Relaxed crystal structures

Hf4Os5Sn (R-3m), relaxed in r2SCAN:
{"group": "R-3m", "cell": {"a": 4.573, "c": 28.119}, "sites": [["Sn", "3a", 0, 0, 0], ["Os", "6c", 0, 0, 0.1009], ["Hf", "6c", 0, 0, 0.2001], ["Os", "6c", 0, 0, 0.2985], ["Hf", "6c", 0, 0, 0.3986], ["Os", "3b", 0, 0, 0.5]]}

Hf4ReOs4Sn (R-3m), relaxed in r2SCAN:
{"group": "R-3m", "cell": {"a": 4.582, "c": 28.066}, "sites": [["Sn", "3a", 0, 0, 0], ["Os", "6c", 0, 0, 0.1], ["Hf", "6c", 0, 0, 0.2002], ["Os", "6c", 0, 0, 0.2989], ["Hf", "6c", 0, 0, 0.3988], ["Re", "3b", 0, 0, 0.5]]}

Ta5W4Sn (R-3m), relaxed in r2SCAN:
{"group": "R-3m", "cell": {"a": 4.607, "c": 28.265}, "sites": [["Sn", "3a", 0, 0, 0], ["Ta", "6c", 0, 0, 0.1024], ["W", "6c", 0, 0, 0.2001], ["Ta", "6c", 0, 0, 0.2952], ["W", "6c", 0, 0, 0.3986], ["Ta", "3b", 0, 0, 0.5]]}

Ta5W2Re2Sn (R-3m), relaxed in r2SCAN:
{"group": "R-3m", "cell": {"a": 4.579, "c": 28.102}, "sites": [["Sn", "3a", 0, 0, 0], ["Ta", "6c", 0, 0, 0.1038], ["Re", "6c", 0, 0, 0.1999], ["Ta", "6c", 0, 0, 0.2953], ["W", "6c", 0, 0, 0.3993], ["Ta", "3b", 0, 0, 0.5]]}

Ta4W5Sn (R-3m), relaxed in r2SCAN:
{"group": "R-3m", "cell": {"a": 4.587, "c": 28.158}, "sites": [["Sn", "3a", 0, 0, 0], ["Ta", "6c", 0, 0, 0.1028], ["W", "6c", 0, 0, 0.1994], ["Ta", "6c", 0, 0, 0.2951], ["W", "6c", 0, 0, 0.3998], ["W", "3b", 0, 0, 0.5]]}

Ta7Os2Sn (R-3m), relaxed in r2SCAN:
{"group": "R-3m", "cell": {"a": 4.602, "c": 28.224}, "sites": [["Sn", "3a", 0, 0, 0], ["Ta", "6c", 0, 0, 0.1038], ["Os", "6c", 0, 0, 0.1992], ["Ta", "6c", 0, 0, 0.2946], ["Ta", "6c", 0, 0, 0.3998], ["Ta", "3b", 0, 0, 0.5]]}

Ta10W5Re3Sn2 (R-3m), relaxed in r2SCAN:
{"group": "R-3m", "cell": {"a": 4.584, "c": 56.362}, "sites": [["Re", "3a", 0, 0, 0], ["Ta", "6c", 0, 0, 0.0476], ["W", "6c", 0, 0, 0.0996], ["Ta", "6c", 0, 0, 0.1506], ["Re", "6c", 0, 0, 0.1998], ["Ta", "6c", 0, 0, 0.2471], ["W", "6c", 0, 0, 0.2992], ["Ta", "6c", 0, 0, 0.3487], ["Sn", "6c", 0, 0, 0.4005], ["Ta", "6c", 0, 0, 0.4522], ["W", "3b", 0, 0, 0.5]]}

Nb5W2Re2Sn (R-3m), relaxed in r2SCAN:
{"group": "R-3m", "cell": {"a": 4.588, "c": 28.129}, "sites": [["Sn", "3a", 0, 0, 0], ["Nb", "6c", 0, 0, 0.104], ["Re", "6c", 0, 0, 0.1999], ["Nb", "6c", 0, 0, 0.2952], ["W", "6c", 0, 0, 0.3997], ["Nb", "3b", 0, 0, 0.5]]}

Hf4Os5Sn (R-3m), no spin, relaxed in r2SCAN:
{"group": "R-3m", "cell": {"a": 4.575, "c": 56.281}, "sites": [["Os", "3a", 0, 0, 0], ["Hf", "6c", 0, 0, 0.0492], ["Os", "6c", 0, 0, 0.0999], ["Hf", "6c", 0, 0, 0.1499], ["Os", "6c", 0, 0, 0.2], ["Hf", "6c", 0, 0, 0.2502], ["Os", "6c", 0, 0, 0.2995], ["Sn", "6c", 0, 0, 0.3507], ["Os", "6c", 0, 0, 0.4005], ["Hf", "6c", 0, 0, 0.4499], ["Os", "3b", 0, 0, 0.5]]}

Hf3ZrOs5Sn (R-3m), relaxed in r2SCAN:
{"group": "R-3m", "cell": {"a": 4.581, "c": 56.35}, "sites": [["Sn", "3a", 0, 0, 0], ["Os", "6c", 0, 0, 0.0503], ["Hf", "6c", 0, 0, 0.0997], ["Os", "6c", 0, 0, 0.149], ["Zr", "6c", 0, 0, 0.1993], ["Os", "6c", 0, 0, 0.2503], ["Hf", "6c", 0, 0, 0.3008], ["Os", "6c", 0, 0, 0.3507], ["Hf", "6c", 0, 0, 0.3997], ["Os", "6c", 0, 0, 0.4491], ["Sn", "3b", 0, 0, 0.5]]}
